Relaxed point defects in Bi2Ge2S5 (P-3m1)

Each is one defect in a periodic cell, named by the atoms that it adds and removes. Nearby atoms may have rearranged, and its site needn't be the most stable one. Unless it was free, the lattice is the bulk crystal's, which may come from another functional.

Ru in place of one Bi atom (Bi13Ge14RuS35, charge +1, atomic moments summing to 1.7 μB), loosely relaxed in r2SCAN+rVV10:
63
Lattice="7.8503 6.7986 0 -1.9626 10.1978 0 0 0 15.6569" pbc="T T T"
S 0.131 6.911 0.038
S 7.809 6.97 0.003
S 2.111 10.124 0.034
S 3.734 13.443 0.029
S 4.069 6.95 0.067
S 5.807 10.223 0.111
Ge 3.89 9.084 1.385
Ge 0.027 2.078 1.526
Ge 2.126 12.531 1.53
Ge 1.76 5.7 1.605
Ge 5.862 5.733 1.648
Ge 5.836 12.233 1.56
Ge -0.006 8.927 1.669
S -0.017 4.63 3.018
S 1.844 7.881 3.034
S 4.024 11.47 3.032
S 4.038 4.563 3.054
S 6.184 7.707 3.181
S -0.303 11.169 3.227
S 5.962 15.031 3.261
Ru -1.928 10.218 4.654
Bi 1.964 3.363 4.924
Bi -0.007 6.832 5.001
Bi 4.004 6.769 4.986
Bi 1.912 10.209 4.959
Bi 5.896 10.164 5.005
Bi 3.981 13.634 4.979
S 0.029 1.953 6.139
S 6.232 5.876 6.168
S -0.236 9.278 6.179
S 2.042 5.634 6.436
S 3.879 9.087 6.431
S 1.97 12.5 6.407
S 5.913 12.383 6.472
S -0.054 4.513 9.195
S 3.972 4.59 9.188
S 1.969 7.976 9.197
S 5.859 7.972 9.232
S -0.036 11.316 9.191
S 3.872 11.331 9.239
S 5.85 14.771 9.198
Bi 1.955 3.409 10.639
Bi -0.018 6.782 10.666
Bi 3.923 6.813 10.712
Bi 7.846 6.804 10.653
Bi 1.951 10.175 10.689
Bi 5.842 10.208 10.724
Bi 3.898 13.626 10.703
S 0.095 2.382 12.611
S 1.9 5.636 12.612
S 3.89 9.094 12.576
S 5.943 12.573 12.632
S 5.889 5.652 12.668
S -0.071 8.986 12.66
S 1.947 12.541 12.663
Ge 0.128 4.533 14.035
Ge 6.007 14.679 13.971
Ge 3.925 4.311 14.138
Ge 5.803 7.787 14.204
Ge 1.932 7.938 14.151
Ge 3.867 11.252 14.221
Ge -0.184 11.489 14.157
S 1.906 3.339 15.642

Ru in place of one Bi atom (Bi13Ge14RuS35, charge +3), loosely relaxed in r2SCAN+rVV10:
63
Lattice="7.8503 6.7986 0 -1.9626 10.1978 0 0 0 15.6569" pbc="T T T"
S 7.667 6.803 0.039
S 4.062 6.889 0.097
S 3.772 13.737 0.123
S 0.095 7.076 0.161
S 5.816 10.045 0.202
S 1.881 9.932 0.279
Ge -0.068 2.085 1.49
Ge 5.981 5.732 1.501
Ge 3.93 8.981 1.486
Ge 1.855 5.521 1.587
Ge 5.9 12.117 1.604
Ge 2.235 12.656 1.664
Ge 0.219 8.913 1.766
S -0.007 4.506 3.004
S 3.981 4.473 3.075
S 6.284 7.736 3.106
S 1.835 7.921 3.148
S -0.237 11 3.139
S 4.05 11.499 3.058
S 5.956 15.099 3.15
Ru -1.909 10.156 4.56
Bi 1.968 3.299 4.957
Bi 4.034 6.746 4.973
Bi -0.024 6.801 4.993
Bi 1.935 10.17 4.984
Bi 5.922 10.089 5.066
Bi 3.984 13.621 5.059
S -0.23 9.224 6.148
S 0.042 1.898 6.166
S 6.219 5.89 6.154
S 2.039 5.615 6.371
S 3.889 8.978 6.466
S 5.917 12.324 6.514
S 1.98 12.528 6.466
S -0.002 4.603 9.203
S 3.935 4.698 9.196
S 1.887 7.965 9.248
S 5.789 7.993 9.236
S -0.016 11.342 9.15
S 3.862 11.349 9.241
S 5.812 14.73 9.182
Bi 1.96 3.454 10.613
Bi 7.814 6.822 10.598
Bi -0.029 6.787 10.706
Bi 3.9 6.848 10.747
Bi 1.91 10.233 10.67
Bi 5.83 10.24 10.726
Bi 3.893 13.67 10.679
S 0.142 2.345 12.645
S 1.838 5.588 12.576
S 5.926 5.718 12.61
S 3.954 9.281 12.621
S 5.731 12.535 12.693
S -0.1 9.171 12.753
S 1.905 12.451 12.783
Ge 0.224 4.444 14.003
Ge -0.066 11.367 14.007
Ge 3.996 11.37 13.972
Ge 5.867 14.892 14.047
Ge 3.886 4.386 14.22
Ge 5.783 7.813 14.162
Ge 1.848 8.003 14.367
S 1.975 3.549 15.648

Ru in place of one Bi atom (Bi13Ge14RuS35, atomic moments summing to 0.9 μB), loosely relaxed in r2SCAN+rVV10:
63
Lattice="7.8503 6.7986 0 -1.9626 10.1978 0 0 0 15.6569" pbc="T T T"
S 2.075 3.619 0.015
S 5.78 10.359 0.082
S 3.806 13.519 0.112
Ge 1.958 5.674 1.313
Ge 3.835 9.189 1.52
Ge 6.036 5.685 1.568
Ge 5.814 12.244 1.598
Ge 2.035 12.652 1.574
Ge -0.004 2.231 1.791
Ge 0.034 9.067 1.771
S 3.953 11.297 3.015
S -0.068 4.32 3.073
S 3.94 4.339 3.141
S 1.871 8.123 3.056
S 6.212 7.79 3.204
S 5.968 15.059 3.211
S -0.271 11.19 3.283
Ru -1.959 10.173 4.756
Bi 1.984 3.327 5.018
Bi -0.008 6.797 5.006
Bi 3.949 6.753 4.96
Bi 5.941 10.091 5.035
Bi 1.914 10.162 5.045
Bi 3.949 13.597 4.982
S 0.012 1.878 6.229
S 6.138 5.802 6.154
S -0.268 9.144 6.218
S 2.011 5.679 6.456
S 3.857 8.933 6.464
S 5.976 12.405 6.46
S 2.028 12.527 6.491
S 0.019 11.335 9.149
S 3.977 4.547 9.183
S -0.035 4.566 9.198
S 1.954 7.964 9.176
S 5.867 7.968 9.181
S 3.905 11.359 9.241
S 5.801 14.677 9.186
Bi 1.973 3.423 10.633
Bi 7.84 6.844 10.597
Bi -0.024 6.799 10.674
Bi 3.921 6.874 10.665
Bi 1.958 10.209 10.687
Bi 3.917 13.616 10.683
Bi 5.89 10.24 10.757
S 3.939 9.045 12.548
S 0.058 2.213 12.556
S 1.912 5.634 12.564
S 5.962 5.776 12.598
S 1.791 12.41 12.62
S 6.003 12.463 12.554
S -0.073 9.17 12.687
Ge -0.026 11.425 13.882
Ge 0.014 4.77 14.035
Ge 5.882 7.765 14.075
Ge 5.907 14.934 14.086
Ge 3.817 4.53 14.214
Ge 2.064 7.979 14.168
Ge 3.952 11.307 14.321
S 7.631 6.623 15.634
S 0.146 6.788 15.62
S 3.887 6.752 15.606
S 2.185 10.085 15.645

Ru in place of one Bi atom (Bi13Ge14RuS35, charge +2, atomic moments summing to 2.4 μB), loosely relaxed in r2SCAN+rVV10:
63
Lattice="7.8503 6.7986 0 -1.9626 10.1978 0 0 0 15.6569" pbc="T T T"
S -0.007 0.131 0.01
S 1.92 3.305 0.006
S 0.136 6.954 0.047
S 4.081 6.918 0.084
S 2.098 10.15 0.06
S 5.796 10.208 0.117
S 3.726 13.557 0.084
Ge 3.886 9.092 1.404
Ge 0.051 2.037 1.504
Ge 2.088 12.561 1.502
Ge 1.768 5.728 1.617
Ge 5.834 5.691 1.635
Ge 0.038 8.942 1.61
Ge 5.825 12.208 1.574
S -0.032 4.633 3.018
S 1.841 7.879 3.029
S 4.043 4.602 3.05
S 4.046 11.443 3.052
S 6.206 7.716 3.189
S -0.31 11.169 3.203
S 5.951 15.066 3.235
Ru -1.944 10.21 4.596
Bi 1.941 3.354 4.912
Bi -0.018 6.826 5.001
Bi 3.996 6.77 4.996
Bi 1.914 10.205 4.968
Bi 5.881 10.165 5.003
Bi 3.975 13.646 4.972
S 0.044 1.932 6.131
S 6.221 5.878 6.168
S -0.255 9.28 6.16
S 2.018 5.642 6.421
S 3.866 9.102 6.444
S 1.964 12.507 6.394
S 5.91 12.377 6.463
S -0.034 4.518 9.189
S 3.97 4.608 9.191
S 1.972 7.985 9.212
S 5.854 7.96 9.228
S -0.02 11.314 9.21
S 3.866 11.342 9.242
S 5.844 14.767 9.204
Bi 1.954 3.41 10.642
Bi 7.838 6.796 10.647
Bi -0.014 6.781 10.663
Bi 3.922 6.806 10.694
Bi 1.958 10.18 10.702
Bi 5.855 10.211 10.711
Bi 3.901 13.62 10.705
S 0.096 2.397 12.618
S 1.88 5.654 12.643
S 3.939 9.136 12.633
S 5.934 12.549 12.631
S 5.896 5.655 12.682
S -0.071 8.97 12.666
S 1.954 12.537 12.677
Ge 0.12 4.504 14.016
Ge 5.981 14.681 13.966
Ge -0.142 11.481 14.143
Ge 3.945 4.322 14.153
Ge 5.811 7.762 14.214
Ge 1.883 7.916 14.156
Ge 3.904 11.191 14.167

Ru in place of one Bi atom (Bi13Ge14RuS35, charge +3), relaxed in HSE06:
63
Lattice="7.8503 6.7986 0 -1.9626 10.1978 0 0 0 15.6569" pbc="T T T"
S 7.605 6.784 0.079
S 4.16 6.765 0.221
S 0.127 7.069 0.232
S 5.765 9.963 0.206
S 3.791 13.915 0.201
S 1.87 9.884 0.342
Ge -0.126 2.037 1.484
Ge 5.971 5.7 1.541
Ge 3.918 9.027 1.532
Ge 1.773 5.619 1.562
Ge 5.874 12.101 1.577
Ge 2.245 12.711 1.629
Ge 0.242 8.875 1.829
S 4.215 4.528 2.996
S -0.112 4.586 3.006
S 4.008 11.448 2.962
S 6.288 7.577 3.066
S -0.213 10.873 3.088
S 5.947 15.068 3.055
S 1.813 7.887 3.191
Ru -1.898 10.081 4.497
Bi 1.943 3.279 4.855
Bi 4.04 6.721 5.002
Bi -0.052 6.763 5.023
Bi 1.9 10.137 4.983
Bi 5.913 10.064 5.025
Bi 3.977 13.612 5.01
S 0.086 1.878 6.04
S 6.216 5.839 6.097
S -0.233 9.194 6.124
S 1.992 5.52 6.3
S 3.917 8.945 6.427
S 1.938 12.56 6.368
S 5.899 12.224 6.479
S -0.017 11.375 9.204
S 5.826 14.773 9.236
S -0.026 4.623 9.274
S 3.914 4.722 9.254
S 1.923 7.952 9.31
S 5.814 7.993 9.294
S 3.89 11.35 9.283
Bi 1.951 3.472 10.647
Bi 7.836 6.854 10.61
Bi -0.02 6.811 10.721
Bi 3.896 6.859 10.739
Bi 1.922 10.271 10.703
Bi 5.82 10.266 10.744
Bi 3.911 13.692 10.697
S 1.826 5.607 12.588
S 6.019 5.692 12.595
S 5.716 12.553 12.647
S 0.169 2.332 12.686
S 3.916 9.349 12.657
S 1.898 12.465 12.727
S -0.034 9.177 12.804
Ge 3.948 11.376 13.906
Ge 0.241 4.451 14.023
Ge 0.014 11.442 13.994
Ge 5.803 14.872 13.978
Ge 3.854 4.585 14.267
Ge 5.839 7.805 14.29
Ge 1.777 8.07 14.342
S 2.001 3.688 15.613

Ru in place of one Bi atom (Bi13Ge14RuS35, charge +2, atomic moments summing to 2.4 μB), relaxed in HSE06:
63
Lattice="7.8503 6.7986 0 -1.9626 10.1978 0 0 0 15.6569" pbc="T T T"
S 1.938 3.255 0.01
S 4.117 6.938 0.112
S 0.157 6.972 0.078
S 2.105 10.17 0.069
S 5.77 10.17 0.111
S 3.697 13.573 0.089
Ge 3.937 9.096 1.397
Ge 0.045 2.017 1.491
Ge 2.086 12.512 1.473
Ge 5.777 5.648 1.639
Ge 1.744 5.776 1.615
Ge 0.059 8.915 1.611
Ge 5.828 12.205 1.567
S -0.06 4.658 2.993
S 1.808 7.856 3.019
S 4.063 11.478 3.032
S 4.065 4.623 3.052
S 6.222 7.702 3.124
S -0.327 11.162 3.124
S 5.954 15.065 3.191
Ru 0.021 0.024 4.536
Bi 1.919 3.341 4.851
Bi 1.904 10.216 4.938
Bi 3.98 13.662 4.928
Bi -0.032 6.833 4.967
Bi 4.009 6.769 4.959
Bi 5.87 10.174 4.954
S 0.044 1.949 6.054
S 6.22 5.893 6.102
S -0.243 9.298 6.097
S 2.039 5.614 6.324
S 1.933 12.51 6.305
S 3.857 9.126 6.376
S 5.906 12.356 6.401
S -0.039 4.505 9.262
S 3.96 4.634 9.28
S 5.848 7.944 9.311
S 2.015 7.99 9.3
S -0.01 11.326 9.294
S 3.854 11.346 9.31
S 5.849 14.783 9.281
Bi 1.949 3.409 10.7
Bi -0.013 6.773 10.715
Bi 3.925 6.807 10.742
Bi 5.852 10.217 10.738
Bi 5.887 16.992 10.693
Bi 1.969 10.185 10.762
Bi 3.903 13.622 10.753
S 0.095 2.431 12.643
S 5.95 12.55 12.634
S 5.944 5.628 12.732
S 1.849 5.666 12.654
S -0.076 8.927 12.691
S 3.94 9.167 12.657
S 1.98 12.552 12.681
Ge 5.921 14.679 13.944
Ge 0.13 4.508 13.986
Ge 1.845 7.913 14.149
Ge 3.944 4.286 14.187
Ge 5.845 7.774 14.245
Ge 3.884 11.13 14.161
Ge -0.133 11.479 14.174
S 0.015 0.162 15.653

Ru in place of one Bi atom (Bi13Ge14RuS35, charge +1, atomic moments summing to 1.7 μB), relaxed in HSE06:
63
Lattice="7.8503 6.7986 0 -1.9626 10.1978 0 0 0 15.6569" pbc="T T T"
S -0.016 0.205 0.002
S 2.111 10.113 0.036
S 3.693 13.418 0.018
S 0.19 6.945 0.085
S 4.085 6.973 0.088
S 5.756 10.197 0.111
Ge 3.938 9.075 1.37
Ge 0.007 2.049 1.531
Ge 1.736 5.769 1.604
Ge 5.838 12.24 1.552
Ge 2.138 12.523 1.55
Ge 5.842 5.709 1.662
Ge 0.03 8.899 1.665
S 4.103 4.565 3.049
S -0.069 4.683 3.01
S 4.043 11.531 3.011
S 6.186 7.692 3.131
S 1.818 7.859 3.052
S -0.321 11.166 3.173
S 5.97 15.016 3.245
Ru -1.927 10.225 4.605
Bi 1.947 3.361 4.863
Bi 1.891 10.22 4.931
Bi 3.993 13.665 4.948
Bi -0.017 6.84 4.977
Bi 4.016 6.766 4.958
Bi 5.889 10.171 4.957
S 0.028 1.981 6.065
S 6.229 5.9 6.123
S -0.221 9.305 6.125
S 1.939 12.501 6.327
S 2.073 5.606 6.352
S 3.862 9.099 6.362
S 5.909 12.341 6.421
S -0.053 4.512 9.254
S 3.96 4.604 9.255
S 2.01 7.975 9.278
S 5.85 7.964 9.298
S -0.011 11.305 9.256
S 3.856 11.336 9.298
S 5.845 14.775 9.257
Bi 1.952 3.416 10.676
Bi -0.021 6.769 10.723
Bi -1.953 10.19 10.681
Bi 1.96 10.163 10.748
Bi 3.898 13.63 10.741
Bi 3.926 6.819 10.75
Bi 5.833 10.211 10.753
S 0.091 2.403 12.633
S 1.867 5.62 12.609
S 3.921 9.103 12.596
S 5.934 12.582 12.614
S 5.958 5.636 12.703
S -0.082 8.957 12.675
S 1.957 12.542 12.658
Ge 5.917 14.704 13.903
Ge 0.16 4.5 13.993
Ge 3.899 4.244 14.182
Ge 5.82 7.805 14.215
Ge 1.909 7.948 14.188
Ge 3.84 11.213 14.224
Ge -0.183 11.486 14.188
S 1.926 3.32 15.612

Ru in place of one Bi atom (Bi13Ge14RuS35, atomic moments summing to 0.9 μB), relaxed in HSE06:
63
Lattice="7.8503 6.7986 0 -1.9626 10.1978 0 0 0 15.6569" pbc="T T T"
S 2.084 3.619 0.018
S 5.795 10.386 0.081
S 3.835 13.512 0.117
Ge 1.966 5.692 1.313
Ge 3.818 9.22 1.527
Ge 2.049 12.668 1.53
Ge 6.051 5.69 1.574
Ge 5.791 12.262 1.566
Ge -0.018 2.236 1.773
Ge -0.004 9.129 1.771
S 1.876 8.16 3.025
S 3.958 11.29 3
S -0.076 4.306 3.062
S 3.967 4.342 3.106
S 6.229 7.796 3.181
S 5.96 15.086 3.181
S -0.277 11.188 3.25
Ru -1.958 10.185 4.68
Bi -0.011 6.805 4.947
Bi 3.955 6.782 4.901
Bi 3.946 13.612 4.944
Bi 2.001 3.337 4.96
Bi 5.966 10.101 4.983
Bi 1.918 10.156 4.989
S 0.038 1.887 6.148
S 6.131 5.819 6.073
S -0.264 9.134 6.14
S 2.016 5.675 6.363
S 3.838 8.943 6.391
S 5.992 12.406 6.395
S 2.043 12.553 6.424
S 1.951 7.951 9.242
S 5.855 7.962 9.242
S 0.035 11.329 9.23
S 3.949 4.511 9.278
S -0.032 4.558 9.265
S 3.895 11.353 9.329
S 5.78 14.643 9.268
Bi 7.822 6.83 10.644
Bi 1.974 3.401 10.695
Bi -0.038 6.779 10.712
Bi 3.908 6.874 10.694
Bi 1.936 10.195 10.729
Bi 3.901 13.597 10.745
Bi 5.885 10.235 10.782
S 0.012 2.166 12.586
S 1.923 5.622 12.601
S 5.969 5.79 12.614
S 3.962 9.021 12.578
S 1.756 12.38 12.642
S 5.999 12.45 12.572
S -0.097 9.167 12.694
Ge -0.056 11.381 13.891
Ge 5.915 7.804 14.008
Ge 0.012 4.787 14.094
Ge 5.889 14.945 14.088
Ge 3.756 4.578 14.203
Ge 2.08 7.95 14.2
Ge 3.952 11.31 14.32
S 3.838 6.739 15.601
S 0.142 6.764 15.611
S 2.189 10.091 15.642
S 5.688 16.818 15.638

Ru in place of one Bi atom (Bi13Ge14RuS35, charge -1), relaxed in HSE06:
63
Lattice="7.8503 6.7986 0 -1.9626 10.1978 0 0 0 15.6569" pbc="T T T"
S 2.069 3.649 0.002
S 5.819 10.415 0.049
S 3.835 13.466 0.096
Ge 1.954 5.686 1.312
Ge 6.085 5.712 1.626
Ge 3.789 9.225 1.555
Ge 5.793 12.26 1.56
Ge 2.09 12.643 1.571
Ge -0.009 2.215 1.786
Ge -0.027 9.168 1.771
S 1.878 8.187 3.022
S 3.932 11.296 2.966
S -0.068 4.292 3.065
S 3.981 4.35 3.101
S 6.232 7.782 3.175
S 5.968 15.1 3.167
S -0.3 11.185 3.272
Ru 5.881 16.979 4.731
Bi 3.96 6.76 4.925
Bi 1.96 3.332 4.987
Bi -0.002 6.825 4.96
Bi 5.986 10.105 5.008
Bi 1.904 10.154 5.012
Bi 3.92 13.639 4.973
S 6.109 5.805 6.118
S 0.017 1.937 6.199
S -0.264 9.149 6.153
S 2.009 5.703 6.383
S 3.851 8.92 6.393
S 6.024 12.418 6.394
S 2.011 12.557 6.438
S 1.967 7.96 9.231
S 5.861 7.968 9.233
S 0.034 11.322 9.211
S 3.955 4.484 9.266
S -0.036 4.561 9.254
S 3.892 11.352 9.314
S 5.763 14.624 9.259
Bi 7.829 6.827 10.624
Bi 1.984 3.396 10.687
Bi -0.039 6.768 10.707
Bi 3.908 6.871 10.685
Bi 1.939 10.187 10.727
Bi 3.898 13.584 10.748
Bi 5.891 10.227 10.778
S 3.977 8.992 12.538
S 6.018 12.463 12.534
S 0.019 2.147 12.58
S 1.94 5.631 12.561
S 5.977 5.792 12.606
S 1.748 12.373 12.628
S -0.113 9.167 12.675
Ge -0.053 11.365 13.901
Ge 5.91 7.79 14.032
Ge 0.005 4.774 14.112
Ge 5.888 14.941 14.104
Ge 3.749 4.575 14.198
Ge 2.089 7.939 14.194
Ge 3.961 11.33 14.34
S 0.148 6.745 15.585
S 3.806 6.732 15.575
S 2.227 10.105 15.618
S 5.699 16.829 15.62

V in place of one Bi atom (Bi13Ge14S35V, charge +2), loosely relaxed in r2SCAN+rVV10:
63
Lattice="7.8503 6.7986 0 -1.9626 10.1978 0 0 0 15.6569" pbc="T T T"
S 1.83 3.19 0.048
S 4.04 6.883 0.017
S 7.692 6.775 0.052
S 2.058 10.05 0.093
S 5.799 10.154 0.097
S 3.783 13.778 0.153
Ge 3.944 9.132 1.389
Ge 0.101 2.114 1.485
Ge 6.01 5.7 1.521
Ge 0.221 8.914 1.524
Ge 5.889 12.182 1.578
Ge 2.152 12.644 1.552
Ge 1.925 5.593 1.741
S -0.029 4.554 3.019
S 1.855 7.76 3.042
S 4.052 11.45 3.013
S 3.757 4.485 3.11
S 6.186 7.759 3.296
S -0.361 11.213 3.276
S 5.835 15.082 3.296
V 7.789 6.85 4.595
Bi 1.89 3.311 5.027
Bi 3.999 6.754 5.031
Bi -0.033 6.861 4.992
Bi 5.901 10.135 5.036
Bi 1.88 10.19 4.984
Bi 3.966 13.652 4.999
S -0.059 1.886 6.231
S 6.189 5.829 6.225
S -0.234 9.249 6.194
S 1.975 5.702 6.442
S 3.849 9.075 6.437
S 1.925 12.439 6.443
S 5.836 12.408 6.457
S -0.022 4.528 9.15
S 3.969 4.617 9.167
S 5.835 7.947 9.198
S 1.927 7.995 9.197
S -0.082 11.304 9.205
S 3.857 11.36 9.213
S 5.841 14.748 9.209
Bi 1.946 3.433 10.609
Bi 3.911 6.824 10.639
Bi 0.009 6.808 10.656
Bi 7.834 6.812 10.652
Bi 1.96 10.218 10.708
Bi 5.885 10.234 10.652
Bi 3.917 13.633 10.676
S 0.112 2.379 12.583
S 1.879 5.612 12.608
S -0.067 8.987 12.604
S 3.93 9.241 12.59
S 5.892 12.46 12.628
S 5.759 5.64 12.679
S 1.921 12.507 12.696
Ge 0.159 4.479 13.947
Ge 4.045 11.225 13.993
Ge 0.054 11.547 14.037
Ge 4.053 4.577 14.118
Ge 6.115 14.727 14.094
Ge 5.852 7.739 14.228
Ge 1.947 7.961 14.167
S 0.104 7.041 15.626

V in place of one Bi atom (Bi13Ge14S35V, atomic moments summing to 1.8 μB), loosely relaxed in r2SCAN+rVV10:
63
Lattice="7.8503 6.7986 0 -1.9626 10.1978 0 0 0 15.6569" pbc="T T T"
S -0.022 6.674 0.017
S 2.157 10.161 0.005
S 5.796 10.362 0.091
S 3.83 13.508 0.067
Ge 2.016 5.743 1.375
Ge 3.895 9.327 1.504
Ge 5.99 12.332 1.521
Ge 2.092 12.616 1.547
Ge 6.067 5.764 1.572
Ge -0.02 2.266 1.748
Ge 0.048 9.114 1.774
S 1.849 8.008 3.049
S -0.104 4.328 3.083
S 3.924 4.401 3.097
S 6.152 7.801 3.145
S 3.878 11.275 3.055
S -0.222 11.191 3.213
S 5.945 15.024 3.17
V 5.883 16.98 4.766
Bi 3.957 6.771 4.944
Bi 1.991 3.355 4.97
Bi -0.017 6.823 4.992
Bi 5.928 10.117 5.024
Bi 1.908 10.16 5.028
Bi 3.955 13.625 4.951
S 0.02 1.93 6.214
S 6.09 5.775 6.19
S -0.241 9.108 6.259
S 1.995 5.663 6.408
S 2.02 12.511 6.448
S 3.851 8.957 6.473
S 5.91 12.396 6.451
S -0.075 4.5 9.209
S 3.909 4.515 9.185
S 1.923 7.94 9.207
S 5.839 7.952 9.201
S 0.01 11.34 9.151
S 3.906 11.328 9.25
S 5.782 14.663 9.187
Bi 1.977 3.408 10.626
Bi 7.847 6.81 10.615
Bi -0.031 6.812 10.72
Bi 3.905 6.849 10.688
Bi 1.937 10.198 10.699
Bi 5.891 10.231 10.738
Bi 3.912 13.605 10.697
S 0.013 2.138 12.623
S 1.898 5.657 12.598
S 5.965 5.754 12.587
S -0.063 9.047 12.616
S 3.841 8.983 12.583
S 1.793 12.4 12.622
S 5.93 12.483 12.58
Ge 6.103 7.79 14.017
Ge 0.054 11.564 14.017
Ge 0.034 4.758 14.103
Ge 2.134 8.029 14.087
Ge 5.988 14.862 14.059
Ge 3.805 4.597 14.22
Ge 3.939 11.413 14.314
S 2.032 3.513 15.607
S 3.785 6.672 15.649
S 5.731 16.857 15.628

V in place of one Bi atom (Bi13Ge14S35V, charge -2, atomic moments summing to 3.1 μB), loosely relaxed in r2SCAN+rVV10:
63
Lattice="7.8503 6.7986 0 -1.9626 10.1978 0 0 0 15.6569" pbc="T T T"
S 2.099 10.208 -0.002
S 5.884 10.366 0.016
S 3.838 13.476 0.032
Ge 2.019 5.681 1.513
Ge 3.782 9.209 1.504
Ge 5.924 12.308 1.497
Ge 2.125 12.524 1.491
Ge 0.016 2.19 1.677
Ge 5.999 5.735 1.66
Ge -0.076 9.121 1.673
S -0.02 4.431 3.022
S 3.97 4.542 3.017
S 1.963 7.97 2.981
S 3.901 11.283 2.971
S 6.127 7.803 3.112
S -0.232 11.197 3.149
S 5.931 14.991 3.122
V -1.951 10.182 4.768
Bi 1.942 3.334 4.95
Bi 4.002 6.763 4.955
Bi 0.002 6.854 4.952
Bi 5.949 10.133 4.99
Bi 1.904 10.16 4.988
Bi 3.964 13.659 4.961
S 0.018 2.051 6.245
S 6.08 5.75 6.251
S -0.176 9.138 6.266
S 2 5.663 6.405
S 3.882 9.034 6.438
S 5.95 12.44 6.412
S 2.002 12.481 6.409
S -0.07 4.517 9.231
S 3.887 4.505 9.221
S 1.943 7.963 9.205
S 5.879 7.969 9.212
S 0.014 11.341 9.201
S 5.808 14.7 9.226
S 3.895 11.346 9.269
Bi 1.949 3.395 10.703
Bi -0.032 6.814 10.703
Bi 3.908 6.831 10.692
Bi 7.837 6.814 10.68
Bi 1.948 10.201 10.737
Bi 5.883 10.214 10.763
Bi 3.886 13.604 10.752
S -0.022 2.194 12.639
S 1.967 5.69 12.605
S 5.929 5.762 12.608
S -0.061 9.048 12.633
S 3.885 8.984 12.606
S 1.858 12.445 12.616
S 5.918 12.517 12.587
Ge 5.927 7.775 14.094
Ge 2.086 7.887 14.137
Ge -0.056 11.472 14.117
Ge 6.052 14.797 14.119
Ge 3.799 4.544 14.193
Ge -0.059 4.663 14.184
Ge 3.918 11.384 14.25
S 1.995 3.458 15.596
S -0.025 6.744 15.632
S 3.845 6.725 15.623
S 5.87 16.958 15.632

V in place of one Bi atom (Bi13Ge14S35V, charge -1, atomic moments summing to 2.6 μB), relaxed in r2SCAN+rVV10:
63
Lattice="7.8503 6.7986 0 -1.9626 10.1978 0 0 0 15.6569" pbc="T T T"
S 5.827 10.377 0.052
S 3.847 13.485 0.05
Ge 2.052 5.723 1.429
Ge 3.818 9.315 1.534
Ge 5.955 12.33 1.482
Ge 2.115 12.61 1.526
Ge 6.061 5.753 1.636
Ge -0.016 2.241 1.759
Ge -0.041 9.139 1.759
S 3.961 4.482 3.04
S 1.888 8.006 3.027
S 3.87 11.264 3.015
S -0.074 4.327 3.057
S 6.132 7.802 3.131
S 5.93 15.01 3.144
S -0.224 11.19 3.189
V 5.884 16.989 4.8
Bi 1.941 3.346 4.99
Bi 3.975 6.77 4.966
Bi -0.011 6.852 4.982
Bi 5.939 10.131 5.026
Bi 1.915 10.159 5.014
Bi 3.942 13.654 4.981
S 0.019 2.043 6.3
S 6.05 5.746 6.271
S -0.192 9.105 6.293
S 1.977 5.668 6.419
S 5.919 12.432 6.442
S 2.001 12.493 6.449
S 3.865 8.983 6.466
S -0.063 4.504 9.207
S 3.901 4.499 9.187
S 1.926 7.936 9.192
S 5.856 7.953 9.193
S 0.019 11.339 9.157
S 5.78 14.66 9.194
S 3.912 11.338 9.252
Bi 1.977 3.4 10.639
Bi 7.841 6.804 10.623
Bi -0.03 6.803 10.719
Bi 3.91 6.839 10.677
Bi 1.941 10.188 10.706
Bi 5.896 10.223 10.737
Bi 3.917 13.602 10.722
S 5.931 12.474 12.542
S -0.007 2.131 12.618
S 1.924 5.679 12.586
S 5.965 5.768 12.577
S 3.864 8.963 12.584
S -0.063 9.052 12.609
S 1.804 12.396 12.604
Ge 6.093 7.789 14.014
Ge 0.054 11.515 14.041
Ge -0.029 4.728 14.146
Ge 2.126 7.97 14.084
Ge 6.018 14.864 14.1
Ge 3.793 4.594 14.209
Ge 3.932 11.395 14.29
S 2.035 3.494 15.589
S -0.046 6.676 15.642
S 3.774 6.672 15.627
S 2.138 10.202 15.644
S 5.816 16.861 15.611

V in place of one Bi atom (Bi13Ge14S35V, charge +1, atomic moments summing to 1 μB), loosely relaxed in r2SCAN+rVV10:
63
Lattice="7.8503 6.7986 0 -1.9626 10.1978 0 0 0 15.6569" pbc="T T T"
S 4.012 6.886 0.023
S 0.094 6.961 0.008
S 2.123 10.101 0.023
S 7.681 6.816 0.071
S 5.754 10.226 0.1
S 3.77 13.532 0.052
Ge 3.925 9.131 1.393
Ge 2.112 12.564 1.524
Ge 0.06 2.074 1.598
Ge 6.044 5.765 1.575
Ge 0.081 8.87 1.62
Ge 5.864 12.236 1.563
Ge 1.902 5.547 1.661
S -0.017 4.542 3.021
S 3.999 11.434 3.02
S 3.804 4.464 3.092
S 1.84 7.828 3.066
S 6.158 7.762 3.166
S -0.288 11.243 3.232
S 5.933 15.01 3.218
V 0.003 0.032 4.688
Bi 1.931 3.333 4.994
Bi 3.993 6.736 4.969
Bi -0.004 6.84 4.995
Bi 5.91 10.128 5.012
Bi 1.89 10.176 4.955
Bi 3.963 13.62 4.973
S -0.045 1.934 6.224
S 6.173 5.813 6.176
S -0.2 9.221 6.212
S 2.02 5.698 6.424
S 3.86 9.044 6.407
S 5.859 12.391 6.448
S 1.963 12.456 6.416
S -0.067 4.554 9.182
S 3.972 4.61 9.168
S 1.938 8.001 9.205
S 5.838 7.99 9.225
S -0.082 11.309 9.199
S 3.875 11.362 9.228
S 5.827 14.77 9.212
Bi 1.943 3.444 10.592
Bi -0.009 6.819 10.694
Bi 3.924 6.842 10.694
Bi 7.829 6.822 10.688
Bi 1.954 10.193 10.703
Bi 5.861 10.245 10.709
Bi 3.913 13.651 10.683
S 0.119 2.39 12.596
S 1.894 5.628 12.591
S -0.059 9.039 12.628
S 3.878 9.135 12.572
S 5.934 12.55 12.627
S 5.8 5.661 12.67
S 1.864 12.532 12.679
Ge 0.172 4.549 13.975
Ge -0.002 11.587 14.017
Ge 6.114 14.69 14.067
Ge 3.977 4.437 14.169
Ge 5.818 7.711 14.191
Ge 2.031 7.977 14.189
Ge 3.955 11.25 14.198
S 1.925 3.38 15.648
